Relaxed structures from a DFT study of the reaction Cl* + H* → HCl(g) (recombinative desorption) at the two atoms of one dimer (Si-Cl and Si-H) on otherwise H-covered Si0.75Ge0.25(001)-2×1, strained to the lattice of Si (−1.0%)

They can include metastable forms and reference structures, such as a clean host or a free molecule. Learned potentials proposed many of the starting structures, and made any amorphous part.

A slab (ClGe27H47Si85), relaxed in r2SCAN+rVV10 with the first 64 atoms held:
160
Lattice="15.3748 0 0 0 15.3748 0 0 0 25" pbc="T T F"
H 1.922 0.796 6.033
H 5.766 0.796 6.033
H 9.609 0.796 6.033
H 13.453 0.758 6
H 1.922 3.047 6.033
H 5.766 3.047 6.033
H 9.609 3.047 6.033
H 13.453 3.085 6
H 1.922 4.64 6.033
H 5.766 4.64 6.033
H 9.609 4.602 6
H 13.453 4.602 6
H 1.922 6.891 6.033
H 5.766 6.891 6.033
H 9.609 6.929 6
H 13.453 6.929 6
H 1.922 8.446 6
H 5.766 8.483 6.033
H 9.609 8.483 6.033
H 13.453 8.483 6.033
H 5.766 10.735 6.033
H 9.609 10.735 6.033
H 13.453 10.735 6.033
H 1.922 10.773 6
H 1.922 12.327 6.033
H 5.766 12.327 6.033
H 9.609 12.327 6.033
H 13.453 12.327 6.033
H 1.922 14.579 6.033
H 5.766 14.579 6.033
H 9.609 14.579 6.033
H 13.453 14.579 6.033
Si 1.922 1.922 7.009
Si 5.766 1.922 7.009
Si 9.609 1.922 7.009
Ge 13.453 1.922 7.009
Si 1.922 5.766 7.009
Si 5.766 5.766 7.009
Ge 9.609 5.766 7.009
Ge 13.453 5.766 7.009
Ge 1.922 9.609 7.009
Si 5.766 9.609 7.009
Si 9.609 9.609 7.009
Si 13.453 9.609 7.009
Si 1.922 13.453 7.009
Si 5.766 13.453 7.009
Si 9.609 13.453 7.009
Si 13.453 13.453 7.009
Si 0 1.922 8.391
Ge 3.844 1.922 8.391
Si 7.687 1.922 8.391
Si 11.531 1.922 8.391
Ge 0 5.766 8.391
Si 3.844 5.766 8.391
Si 7.687 5.766 8.391
Si 11.531 5.766 8.391
Si 0 9.609 8.391
Si 3.844 9.609 8.391
Si 7.687 9.609 8.391
Si 11.531 9.609 8.391
Ge 0 13.453 8.391
Ge 3.844 13.453 8.391
Si 7.687 13.453 8.391
Si 11.531 13.453 8.391
Si 7.633 3.847 9.741
Si 11.577 3.844 9.739
Si 7.681 11.529 9.741
Si 11.546 11.531 9.742
Si 7.658 0 9.76
Ge 11.563 -0.001 9.794
Si 15.347 0.025 9.779
Si 15.345 3.818 9.776
Si 3.857 3.868 9.769
Si 0.005 7.713 9.764
Si 3.864 7.69 9.751
Ge 7.652 7.686 9.793
Ge 11.549 7.689 9.779
Si 3.854 11.508 9.762
Si 15.371 11.505 9.764
Ge 3.874 15.371 9.843
Si 9.613 11.529 11.048
Si 1.883 0.006 11.107
Si 1.915 3.844 11.063
Ge 9.604 3.847 11.062
Si 1.933 7.691 11.063
Si 9.609 7.693 11.121
Si 1.926 11.522 11.066
Si 9.577 15.372 11.084
Si 13.484 0.009 11.242
Si 5.754 3.846 11.179
Si 13.447 3.808 11.197
Si 5.724 7.687 11.21
Ge 13.497 7.713 11.247
Ge 13.457 11.534 11.217
Ge 5.772 11.553 11.21
Si 5.809 15.353 11.247
Si 1.909 1.937 12.4
Si 9.606 1.905 12.414
Si 1.906 5.765 12.385
Si 9.629 5.781 12.431
Si 1.923 9.605 12.396
Si 9.63 9.626 12.403
Si 1.921 13.444 12.395
Si 9.594 13.442 12.378
Ge 5.738 1.934 12.639
Si 13.421 1.921 12.628
Ge 5.725 5.759 12.635
Si 13.493 13.476 12.634
Ge 13.464 5.722 12.667
Ge 5.763 9.587 12.674
Si 13.465 9.63 12.689
Si 5.785 13.469 12.669
Ge 0.071 1.938 13.927
Si 11.418 1.921 13.893
Si 3.694 1.952 13.904
Si 0.136 5.764 13.919
Si 3.686 5.763 13.906
Si 11.422 5.763 13.931
Si 0.119 9.612 13.903
Si 3.706 9.581 13.919
Si 7.831 9.63 13.911
Si 11.437 9.613 13.908
Si 0.117 13.44 13.9
Si 7.813 13.434 13.903
Si 3.742 13.457 13.876
Ge 11.447 13.455 13.895
Ge 7.794 1.903 13.961
Ge 7.793 5.79 13.953
Si 10.823 0.018 15.143
Si 3.122 3.855 15.146
Si 0.705 7.693 15.131
Si 3.108 7.674 15.143
Si 8.452 7.743 15.143
Si 10.856 7.698 15.142
Si 0.692 11.528 15.136
Si 8.418 11.534 15.143
Si 10.821 11.513 15.146
Si 0.687 15.347 15.142
Ge 3.127 0.002 15.155
Si 10.882 3.835 15.153
Si 0.725 3.873 15.173
Ge 3.135 11.534 15.161
Si 8.424 15.32 15.162
Ge 8.449 3.847 15.259
H 11.384 0.014 16.526
H 11.481 3.812 16.519
H 3.697 3.855 16.523
H 0.148 7.692 16.517
H 3.657 7.664 16.53
H 11.381 7.716 16.538
H 0.137 11.528 16.521
H 7.865 11.537 16.528
H 11.369 11.526 16.534
H 0.141 15.332 16.531
H 0.176 3.887 16.561
H 3.701 11.552 16.587
H 7.889 15.293 16.555
H 3.699 15.37 16.58
H 7.902 3.851 16.692
Cl 7.7 7.778 17.085

A slab (Ge27H46Si85), relaxed in r2SCAN+rVV10 with the first 64 atoms held:
158
Lattice="15.3748 0 0 0 15.3748 0 0 0 25" pbc="T T F"
H 1.922 0.796 6.033
H 5.766 0.796 6.033
H 9.609 0.796 6.033
H 13.453 0.758 6
H 1.922 3.047 6.033
H 5.766 3.047 6.033
H 9.609 3.047 6.033
H 13.453 3.085 6
H 1.922 4.64 6.033
H 5.766 4.64 6.033
H 9.609 4.602 6
H 13.453 4.602 6
H 1.922 6.891 6.033
H 5.766 6.891 6.033
H 9.609 6.929 6
H 13.453 6.929 6
H 1.922 8.446 6
H 5.766 8.483 6.033
H 9.609 8.483 6.033
H 13.453 8.483 6.033
H 5.766 10.735 6.033
H 9.609 10.735 6.033
H 13.453 10.735 6.033
H 1.922 10.773 6
H 1.922 12.327 6.033
H 5.766 12.327 6.033
H 9.609 12.327 6.033
H 13.453 12.327 6.033
H 1.922 14.579 6.033
H 5.766 14.579 6.033
H 9.609 14.579 6.033
H 13.453 14.579 6.033
Si 1.922 1.922 7.009
Si 5.766 1.922 7.009
Si 9.609 1.922 7.009
Ge 13.453 1.922 7.009
Si 1.922 5.766 7.009
Si 5.766 5.766 7.009
Ge 9.609 5.766 7.009
Ge 13.453 5.766 7.009
Ge 1.922 9.609 7.009
Si 5.766 9.609 7.009
Si 9.609 9.609 7.009
Si 13.453 9.609 7.009
Si 1.922 13.453 7.009
Si 5.766 13.453 7.009
Si 9.609 13.453 7.009
Si 13.453 13.453 7.009
Si 0 1.922 8.391
Ge 3.844 1.922 8.391
Si 7.687 1.922 8.391
Si 11.531 1.922 8.391
Ge 0 5.766 8.391
Si 3.844 5.766 8.391
Si 7.687 5.766 8.391
Si 11.531 5.766 8.391
Si 0 9.609 8.391
Si 3.844 9.609 8.391
Si 7.687 9.609 8.391
Si 11.531 9.609 8.391
Ge 0 13.453 8.391
Ge 3.844 13.453 8.391
Si 7.687 13.453 8.391
Si 11.531 13.453 8.391
Si 7.628 3.844 9.734
Si 11.576 3.843 9.738
Si 7.676 11.532 9.734
Si 11.549 11.532 9.738
Si 7.66 0 9.76
Ge 11.565 -0.001 9.793
Si 15.35 0.025 9.777
Si 15.341 3.819 9.778
Si 3.855 3.868 9.77
Si 0.003 7.713 9.765
Si 3.865 7.689 9.753
Ge 7.662 7.685 9.797
Ge 11.552 7.688 9.783
Si 3.852 11.508 9.763
Si 15.366 11.503 9.767
Ge 3.876 15.371 9.844
Ge 9.597 3.844 11.049
Si 9.608 11.543 11.028
Si 1.885 0.006 11.107
Si 9.579 -0.001 11.084
Si 1.912 3.844 11.063
Si 1.933 7.691 11.062
Si 9.616 7.695 11.137
Si 1.924 11.521 11.067
Si 13.488 0.008 11.237
Si 5.754 3.842 11.178
Si 13.442 3.815 11.204
Si 5.731 7.688 11.208
Ge 13.452 11.526 11.226
Ge 5.773 11.555 11.21
Si 5.813 15.353 11.248
Ge 13.499 7.711 11.256
Si 1.91 1.937 12.4
Si 9.61 1.908 12.407
Si 1.903 5.765 12.385
Si 9.651 5.767 12.435
Si 1.921 9.604 12.397
Si 9.658 9.651 12.395
Si 1.923 13.443 12.395
Si 9.599 13.443 12.372
Ge 5.74 1.933 12.642
Si 13.425 1.92 12.622
Ge 5.722 5.76 12.632
Si 13.497 13.476 12.629
Ge 13.449 5.725 12.687
Ge 5.764 9.585 12.674
Si 13.451 9.622 12.707
Si 5.788 13.468 12.673
Ge 0.072 1.938 13.927
Si 11.424 1.922 13.885
Si 3.695 1.951 13.904
Si 0.133 5.765 13.92
Si 3.684 5.761 13.906
Si 0.116 9.609 13.905
Si 3.706 9.581 13.92
Si 11.425 9.565 13.941
Si 7.835 9.666 13.911
Si 0.119 13.439 13.898
Si 7.822 13.432 13.902
Si 3.743 13.457 13.876
Ge 11.453 13.453 13.887
Ge 7.802 1.898 13.958
Ge 7.783 5.745 13.974
Si 11.41 5.812 13.968
Si 8.807 7.728 14.726
Si 10.833 0.018 15.135
Si 10.922 3.843 15.148
Si 3.121 3.853 15.146
Si 0.706 7.692 15.136
Si 3.109 7.673 15.141
Si 0.691 11.527 15.135
Si 10.859 11.505 15.142
Si 0.688 15.346 15.141
Ge 3.127 0.001 15.155
Si 0.724 3.874 15.173
Ge 3.134 11.535 15.16
Si 8.458 11.548 15.153
Si 8.435 15.317 15.16
Ge 8.493 3.817 15.273
Si 11.015 7.7 15.356
H 11.394 0.014 16.518
H 11.504 3.793 16.522
H 3.699 3.856 16.522
H 0.157 7.691 16.523
H 3.664 7.662 16.527
H 0.14 11.53 16.522
H 7.891 11.537 16.533
H 11.39 11.543 16.537
H 0.143 15.331 16.531
H 0.18 3.885 16.563
H 3.701 11.552 16.587
H 7.898 15.292 16.552
H 3.7 15.369 16.58
H 7.926 3.844 16.698

A slab (Ge27H46Si85), relaxed in r2SCAN+rVV10 with the first 64 atoms held:
158
Lattice="15.3748 0 0 0 15.3748 0 0 0 25" pbc="T T F"
H 1.922 0.796 6.033
H 5.766 0.796 6.033
H 9.609 0.796 6.033
H 13.453 0.758 6
H 1.922 3.047 6.033
H 5.766 3.047 6.033
H 9.609 3.047 6.033
H 13.453 3.085 6
H 1.922 4.64 6.033
H 5.766 4.64 6.033
H 9.609 4.602 6
H 13.453 4.602 6
H 1.922 6.891 6.033
H 5.766 6.891 6.033
H 9.609 6.929 6
H 13.453 6.929 6
H 1.922 8.446 6
H 5.766 8.483 6.033
H 9.609 8.483 6.033
H 13.453 8.483 6.033
H 5.766 10.735 6.033
H 9.609 10.735 6.033
H 13.453 10.735 6.033
H 1.922 10.773 6
H 1.922 12.327 6.033
H 5.766 12.327 6.033
H 9.609 12.327 6.033
H 13.453 12.327 6.033
H 1.922 14.579 6.033
H 5.766 14.579 6.033
H 9.609 14.579 6.033
H 13.453 14.579 6.033
Si 1.922 1.922 7.009
Si 5.766 1.922 7.009
Si 9.609 1.922 7.009
Ge 13.453 1.922 7.009
Si 1.922 5.766 7.009
Si 5.766 5.766 7.009
Ge 9.609 5.766 7.009
Ge 13.453 5.766 7.009
Ge 1.922 9.609 7.009
Si 5.766 9.609 7.009
Si 9.609 9.609 7.009
Si 13.453 9.609 7.009
Si 1.922 13.453 7.009
Si 5.766 13.453 7.009
Si 9.609 13.453 7.009
Si 13.453 13.453 7.009
Si 0 1.922 8.391
Ge 3.844 1.922 8.391
Si 7.687 1.922 8.391
Si 11.531 1.922 8.391
Ge 0 5.766 8.391
Si 3.844 5.766 8.391
Si 7.687 5.766 8.391
Si 11.531 5.766 8.391
Si 0 9.609 8.391
Si 3.844 9.609 8.391
Si 7.687 9.609 8.391
Si 11.531 9.609 8.391
Ge 0 13.453 8.391
Ge 3.844 13.453 8.391
Si 7.687 13.453 8.391
Si 11.531 13.453 8.391
Si 7.633 3.847 9.739
Si 11.583 3.841 9.732
Si 7.679 11.531 9.738
Si 11.552 11.533 9.735
Si 7.656 0 9.759
Ge 11.561 -0.001 9.794
Si 15.345 0.025 9.78
Si 15.348 3.818 9.776
Si 3.862 3.87 9.773
Si 0.004 7.713 9.765
Si 3.866 7.69 9.754
Ge 7.647 7.685 9.797
Ge 11.536 7.688 9.784
Si 0 11.505 9.764
Si 3.862 11.506 9.766
Ge 3.871 15.371 9.841
Ge 9.613 3.841 11.047
Si 9.618 11.543 11.027
Si 1.882 0.006 11.107
Si 9.575 -0.001 11.084
Si 1.916 3.844 11.063
Si 1.932 7.691 11.063
Si 9.598 7.697 11.138
Si 1.93 11.521 11.066
Si 13.481 0.009 11.243
Si 13.448 3.805 11.195
Si 5.758 3.853 11.188
Si 5.721 7.688 11.221
Ge 13.489 7.714 11.243
Ge 5.78 11.542 11.222
Ge 13.459 11.537 11.214
Si 5.805 15.352 11.242
Si 1.907 1.937 12.4
Si 9.602 1.907 12.408
Si 1.903 5.765 12.385
Si 9.598 5.765 12.433
Si 1.925 9.605 12.397
Si 9.598 9.652 12.397
Si 1.92 13.443 12.395
Si 9.591 13.443 12.372
Ge 5.735 1.931 12.634
Si 13.418 1.921 12.631
Si 13.491 13.475 12.637
Ge 13.465 5.723 12.662
Ge 5.736 5.764 12.657
Ge 5.786 9.578 12.702
Si 13.468 9.63 12.683
Si 5.782 13.469 12.665
Ge 0.069 1.937 13.927
Si 11.41 1.92 13.892
Si 3.693 1.952 13.903
Si 11.424 5.715 13.937
Si 0.133 5.762 13.921
Si 3.683 5.764 13.906
Si 0.119 9.614 13.904
Si 3.709 9.578 13.92
Si 11.438 9.663 13.899
Si 0.117 13.439 13.899
Si 7.809 13.43 13.895
Si 3.741 13.456 13.875
Ge 11.441 13.455 13.893
Ge 7.789 1.899 13.953
Ge 7.803 5.838 13.996
Si 7.855 9.57 13.961
Si 10.483 7.7 14.701
Si 10.815 0.017 15.14
Si 3.12 3.856 15.145
Si 0.697 7.693 15.133
Si 3.099 7.673 15.143
Si 0.692 11.53 15.137
Si 8.385 11.526 15.138
Si 0.687 15.346 15.143
Ge 3.126 0.002 15.154
Si 10.839 3.812 15.17
Si 0.723 3.871 15.175
Ge 3.135 11.532 15.159
Si 10.785 11.532 15.158
Si 8.417 15.316 15.154
Ge 8.408 3.847 15.256
Si 8.295 7.745 15.403
H 11.377 0.013 16.523
H 11.458 3.805 16.528
H 3.693 3.855 16.523
H 0.137 7.693 16.517
H 3.644 7.662 16.532
H 0.136 11.528 16.521
H 11.351 11.527 16.538
H 7.852 11.559 16.532
H 0.14 15.331 16.531
H 7.879 15.292 16.546
H 0.174 3.885 16.563
H 3.697 11.554 16.587
H 3.697 15.369 16.579
H 7.886 3.816 16.7
